Relaxed crystal structures

Gd3CuO6 (Cmmm), relaxed in r2SCAN+U:
{"group": "Cmmm", "cell": {"a": 7.391, "b": 10.638, "c": 3.628}, "sites": [["Gd", "2a", 0, 0, 0], ["Gd", "4f", 0.25, 0.25, 0.5], ["Cu", "2b", 0.5, 0, 0], ["O", "4j", 0, 0.1333, 0.5], ["O", "8p", 0.1821, 0.38, 0]]}

Gd3CuO6 (Amm2), relaxed in r2SCAN+U:
{"group": "Amm2", "cell": {"a": 3.608, "b": 10.577, "c": 7.561}, "sites": [["Gd", "2a", 0, 0, 0], ["Gd", "4e", 0.5, 0.2375, 0.2993], ["Cu", "2a", 0, 0, 0.5575], ["O", "4d", 0, 0.1212, 0.384], ["O", "4d", 0, 0.1215, 0.7355], ["O", "4e", 0.5, 0.1348, 0.0408]]}
